Relaxed crystal structures

Rb2Al2As2O7 (P-3m1), relaxed in r2SCAN:
{"group": "P-3m1", "cell": {"a": 5.495, "c": 8.563}, "sites": [["Rb", "2d", "1/3", "2/3", 0.4066], ["Al", "2c", 0, 0, 0.1975], ["As", "2d", "1/3", "2/3", 0.8294], ["O", "1a", 0, 0, 0], ["O", "6i", 0.1727, 0.8273, 0.7222]]}

RbAsF4 (C2/c), relaxed in r2SCAN:
{"group": "I2/a", "cell": {"a": 5.057, "b": 12.693, "c": 6.703, "beta": 99.86}, "sites": [["Rb", "4e", 0.25, 0.6266, 0], ["As", "4e", 0.25, 0.079, 0], ["F", "8f", 0.5037, 0.1726, 0.0726], ["F", "8f", 0.1808, 0.0896, 0.2711]]}

Rb(AsF3)(BF4) (P1), relaxed in r2SCAN:
{"group": "P1", "cell": {"a": 4.979, "b": 5.53, "c": 6.334, "alpha": 78.44, "beta": 67.43, "gamma": 84.86}, "sites": [["Rb", "1a", 0, 0, 0], ["B", "1a", 0.6807, 0.6703, 0.6821], ["As", "1a", 0.387, 0.4301, 0.3319], ["F", "1a", 0.371, 0.1836, 0.5528], ["F", "1a", 0.4001, 0.2254, 0.147], ["F", "1a", 0.4261, 0.6386, 0.6438], ["F", "1a", 0.591, 0.763, 0.8928], ["F", "1a", 0.7685, 0.4427, 0.2303], ["F", "1a", 0.8257, 0.4447, 0.705], ["F", "1a", 0.8626, 0.8382, 0.4999]]}

Rb2SiAs2F12 (R-3), relaxed in r2SCAN:
{"group": "R-3", "cell": {"a": 6.397, "c": 25.857}, "sites": [["Si", "3a", 0, 0, 0], ["Rb", "6c", 0, 0, 0.391], ["As", "6c", 0, 0, 0.2421], ["F", "18f", 0.241, 0.1851, 0.0375], ["F", "18f", 0.9305, 0.4361, 0.1268]]}

RbAs2F7 (C2), relaxed in r2SCAN:
{"group": "C2", "cell": {"a": 13.574, "b": 5.363, "c": 4.739, "beta": 105.99}, "sites": [["Rb", "2a", 0, 0, 0], ["As", "4c", 0.1583, 0.5355, 0.6891], ["F", "2b", 0, 0.6601, 0.5], ["F", "4c", 0.111, 0.4793, 0.9918], ["F", "4c", 0.1177, 0.2402, 0.5411], ["F", "4c", 0.2194, 0.9037, 0.1089]]}

Rb(AsF3)(BF4) (P213), relaxed in r2SCAN:
{"group": "P2_13", "cell": {"a": 8.665}, "sites": [["Rb", "4a", 0.9189, 0.9189, 0.9189], ["B", "4a", 0.2272, 0.2272, 0.2272], ["As", "4a", 0.6622, 0.6622, 0.6622], ["F", "4a", 0.1331, 0.1331, 0.1331], ["F", "12b", 0.3797, 0.2219, 0.1739], ["F", "12b", 0.6097, 0.7288, 0.8451]]}

Rb(AsF3)(BF4) (P-1), relaxed in r2SCAN:
{"group": "P-1", "cell": {"a": 5.144, "b": 5.237, "c": 13.292, "alpha": 98.99, "beta": 101.77, "gamma": 92.31}, "sites": [["Rb", "2i", 0.7114, 0.6738, 0.8647], ["B", "2i", 0.2314, 0.1576, 0.8631], ["As", "2i", 0.8233, 0.1949, 0.5966], ["F", "2i", 0.2037, 0.892, 0.8242], ["F", "2i", 1.0184, 0.222, 0.912], ["F", "2i", 0.228, 0.2994, 0.782], ["F", "2i", 0.4726, 0.2197, 0.936], ["F", "2i", 0.799, 0.5139, 0.6533], ["F", "2i", 0.117, 0.2572, 0.5565], ["F", "2i", 0.6264, 0.2271, 0.4779]]}

Rb(AsF3)(BF4) (P-1), relaxed in r2SCAN:
{"group": "P-1", "cell": {"a": 5.149, "b": 5.29, "c": 12.651, "alpha": 93.36, "beta": 115.2, "gamma": 91.9}, "sites": [["Rb", "2i", 0.8175, 0.7233, 0.841], ["B", "2i", 0.3444, 0.2187, 0.8724], ["As", "2i", 0.8977, 0.2586, 0.5846], ["F", "2i", 0.286, 0.9865, 0.8045], ["F", "2i", 0.1598, 0.2328, 0.9275], ["F", "2i", 0.2885, 0.4175, 0.7964], ["F", "2i", 0.631, 0.2442, 0.9532], ["F", "2i", 0.7021, 0.2633, 0.6682], ["F", "2i", 0.0735, 0.4113, 0.4131], ["F", "2i", 0.5911, 0.2264, 0.452]]}
